Relaxed point defects in ZnFe3Co4 (I41/amd)

Each is one defect in a periodic cell, named by the atoms that it adds and removes. Nearby atoms may have rearranged, and its site needn't be the most stable one. Unless it was free, the lattice is the bulk crystal's, which may come from another functional.

One Fe vacancy (Co40Fe29Zn10, net moment 144.7 μB), relaxed in r2SCAN:
79
Lattice="8.5106 2.8369 -5.6494 -2.8369 8.5106 -5.6494 -2.8369 8.5106 5.6494" pbc="T T T"
Zn 5.673 8.512 -8.471
Fe 2.834 11.348 -8.472
Co 4.27 9.999 -7.061
Co 4.248 7.059 -7.039
Co 7.08 7.052 -7.05
Co 1.434 9.97 -7.039
Co 1.425 12.701 -7.048
Co 4.259 12.701 -7.047
Fe 5.675 5.668 -5.651
Fe -0.01 8.509 -5.671
Zn 2.832 14.193 -5.651
Fe 2.837 5.67 -5.633
Zn -2.839 8.515 -5.645
Fe 5.646 8.527 -5.63
Zn 2.901 8.577 -5.581
Fe -0.011 11.346 -5.649
Fe 2.853 11.323 -5.615
Co 5.635 11.317 -5.612
Fe 2.838 17.023 -5.629
Co 4.317 12.779 -4.259
Co 4.304 4.252 -4.231
Co 7.037 4.257 -4.232
Co -1.368 7.095 -4.232
Co 1.386 7.112 -4.243
Co 4.304 7.07 -4.229
Co 7.031 7.102 -4.232
Co -1.38 9.931 -4.232
Co 1.327 9.93 -4.233
Co 1.385 12.742 -4.224
Co -1.369 12.77 -4.233
Co 1.368 15.604 -4.233
Co 1.367 18.441 -4.234
Fe 2.862 8.536 -2.854
Fe 5.627 8.554 -2.862
Zn 2.9 11.283 -2.889
Fe 2.832 2.83 -2.841
Fe -0.002 5.683 -2.8
Zn 2.836 5.666 -2.815
Fe 5.678 5.674 -2.795
Fe -2.838 8.513 -2.847
Fe -0.008 8.51 -2.817
Fe -0.014 11.346 -2.796
Fe 5.645 11.328 -2.833
Zn -2.844 11.351 -2.818
Fe -2.843 14.198 -2.843
Fe 0.003 14.187 -2.821
Fe 2.835 14.188 -2.841
Fe 0.003 17.025 -2.799
Co 1.402 1.463 -1.422
Co 1.415 4.206 -1.409
Co -1.431 7.152 -1.396
Co 1.426 7.155 -1.417
Co 4.255 7.152 -1.414
Co -1.445 9.855 -1.388
Co 1.428 9.888 -1.424
Co 4.253 9.88 -1.391
Co -4.268 12.835 -1.422
Co -1.424 12.823 -1.413
Co 1.426 12.806 -1.425
Co 4.242 12.8 -1.431
Co -4.267 15.558 -1.421
Co -1.407 15.568 -1.4
Fe -0.008 2.839 0.021
Zn 0.002 5.682 0.004
Fe 2.842 5.675 -0.015
Fe 0.008 8.517 0.017
Fe 2.836 8.512 0.004
Zn -0.005 11.347 -0.002
Fe -2.842 11.366 -0.022
Fe 2.83 11.35 -0.016
Fe -2.837 14.196 0
Co -1.496 7.113 1.397
Co 1.474 7.096 1.416
Co -1.488 9.923 1.404
Co 1.467 9.93 1.416
Co -4.204 12.775 1.415
Co -1.473 12.768 1.416
Zn -0.001 8.514 2.826
Fe -2.841 11.353 2.829

One Co vacancy (Co39Fe30Zn10, net moment 145.3 μB), relaxed in r2SCAN:
79
Lattice="8.5106 2.8369 -5.6494 -2.8369 8.5106 -5.6494 -2.8369 8.5106 5.6494" pbc="T T T"
Zn 5.674 8.499 -8.467
Fe 2.831 11.344 -8.468
Co 4.255 7.04 -7.061
Co 7.1 7.027 -7.053
Co 1.412 9.978 -7.053
Co 4.265 9.988 -7.068
Co 4.275 12.723 -7.08
Co 1.403 12.704 -7.049
Fe 5.668 5.67 -5.652
Fe 5.681 8.509 -5.667
Zn 2.836 14.18 -5.654
Fe 2.831 5.674 -5.631
Fe -0.021 8.532 -5.634
Zn 2.842 8.514 -5.649
Zn -2.766 8.58 -5.579
Fe -0.048 11.303 -5.603
Fe 5.673 11.347 -5.648
Fe 2.834 11.351 -5.633
Fe 2.839 17.015 -5.637
Co 4.297 4.255 -4.237
Co 7.005 4.253 -4.236
Co -1.369 7.067 -4.231
Co 1.361 7.098 -4.234
Co 4.309 7.093 -4.237
Co 7.064 7.068 -4.225
Co 1.367 9.931 -4.238
Co 4.311 9.929 -4.238
Co -1.374 12.791 -4.242
Co 1.357 12.763 -4.241
Co 4.306 12.765 -4.239
Co 1.367 15.603 -4.238
Co 1.393 18.46 -4.248
Fe -2.811 8.528 -2.851
Fe -0.045 8.556 -2.871
Zn -2.767 11.276 -2.894
Fe 2.839 2.838 -2.841
Fe 0.007 5.673 -2.798
Zn 2.833 5.677 -2.821
Fe 5.664 5.67 -2.8
Fe 2.837 8.517 -2.84
Fe 5.679 8.51 -2.823
Fe -0.023 11.326 -2.84
Zn 2.84 11.35 -2.825
Fe 5.672 11.345 -2.808
Fe -2.841 14.192 -2.837
Fe -0.001 14.188 -2.823
Fe 2.835 14.177 -2.845
Fe 0.002 17.026 -2.805
Co 1.417 1.469 -1.432
Co 1.418 4.196 -1.407
Co -1.417 7.149 -1.417
Co 4.255 7.148 -1.414
Co 1.407 7.159 -1.424
Co -1.419 9.877 -1.393
Co 1.411 9.881 -1.421
Co 4.269 9.893 -1.401
Co -4.244 12.803 -1.426
Co -1.43 12.798 -1.434
Co 1.405 12.809 -1.422
Co 4.274 12.804 -1.394
Co -4.264 15.571 -1.39
Co -1.427 15.56 -1.404
Fe 0.025 2.815 0.026
Zn -0.003 5.682 -0.006
Fe 2.835 5.679 -0.028
Fe 0.004 8.51 0.018
Fe 2.839 8.519 -0.002
Fe -2.839 11.349 -0.018
Zn 0 11.349 0.002
Fe 2.829 11.344 -0.025
Fe -2.834 14.179 -0.004
Co -1.468 7.091 1.413
Co 1.473 7.097 1.412
Co -1.467 9.928 1.412
Co 1.473 9.93 1.413
Co -4.204 12.763 1.414
Co -1.47 12.766 1.413
Zn 0.003 8.509 2.822
Fe -2.839 11.346 2.823

One Zn vacancy (Co40Fe30Zn9, net moment 148.2 μB), relaxed in r2SCAN:
79
Lattice="8.5106 2.8369 -5.6494 -2.8369 8.5106 -5.6494 -2.8369 8.5106 5.6494" pbc="T T T"
Zn 5.67 8.514 -8.481
Fe 2.838 11.347 -8.485
Co 4.254 7.035 -7.066
Co 7.088 7.043 -7.066
Co 1.413 9.979 -7.072
Co 4.251 9.978 -7.073
Co 1.415 12.706 -7.07
Co 4.25 12.715 -7.071
Fe 0.031 8.517 -5.668
Zn 2.832 8.508 -5.656
Fe 5.671 8.509 -5.671
Fe -0.007 11.342 -5.654
Fe 5.669 11.349 -5.652
Zn 2.835 14.18 -5.655
Fe 2.808 17.025 -5.667
Fe 2.838 5.672 -5.634
Fe 5.67 5.675 -5.648
Fe 2.829 11.347 -5.636
Co 7.075 4.216 -4.28
Co -1.407 7.131 -4.281
Co -1.418 9.882 -4.29
Co 4.3 9.928 -4.264
Co 1.411 18.484 -4.287
Co 4.316 4.244 -4.248
Co 1.367 7.1 -4.23
Co 4.304 7.098 -4.234
Co 7.026 7.106 -4.226
Co 1.369 9.937 -4.226
Co 4.288 12.75 -4.221
Co -1.371 12.767 -4.236
Co 1.375 12.751 -4.23
Co 1.371 15.61 -4.248
Fe 2.833 2.828 -2.852
Fe -0.005 5.678 -2.809
Zn 2.836 5.667 -2.832
Fe 5.674 5.677 -2.812
Fe -2.839 8.513 -2.818
Fe -0.01 8.507 -2.832
Fe 2.855 8.539 -2.816
Fe 5.62 8.558 -2.786
Fe -0.011 11.348 -2.812
Zn 2.898 11.281 -2.763
Fe 5.633 11.319 -2.808
Zn -2.845 11.351 -2.83
Fe -2.841 14.194 -2.849
Fe 0.004 14.184 -2.83
Fe 2.833 14.185 -2.848
Fe 0.003 17.021 -2.82
Co 1.373 1.434 -1.382
Co 1.414 4.201 -1.42
Co -1.424 7.143 -1.419
Co 4.251 7.14 -1.422
Co 1.421 7.151 -1.414
Co -1.427 9.879 -1.42
Co 1.386 9.877 -1.412
Co -4.265 12.837 -1.42
Co -1.424 12.823 -1.415
Co 1.435 12.792 -1.427
Co 4.297 12.803 -1.367
Co -4.301 15.605 -1.375
Co -1.418 15.555 -1.42
Fe 2.878 8.551 -0.054
Fe -0.006 2.876 0.022
Zn -0.003 5.681 0.001
Fe 2.839 5.673 -0.019
Fe -0.005 8.504 0.024
Fe -2.851 11.349 -0.024
Zn -0.016 11.346 0.006
Fe 2.84 11.318 -0.046
Co 5.643 11.324 -0.031
Fe -2.843 14.192 -0.003
Co -1.485 7.094 1.423
Co 1.484 7.104 1.397
Co -1.49 9.919 1.422
Co 1.482 9.926 1.4
Co -4.217 12.779 1.402
Co -1.479 12.767 1.408
Zn -0.003 8.512 2.817
Fe -2.845 11.347 2.82
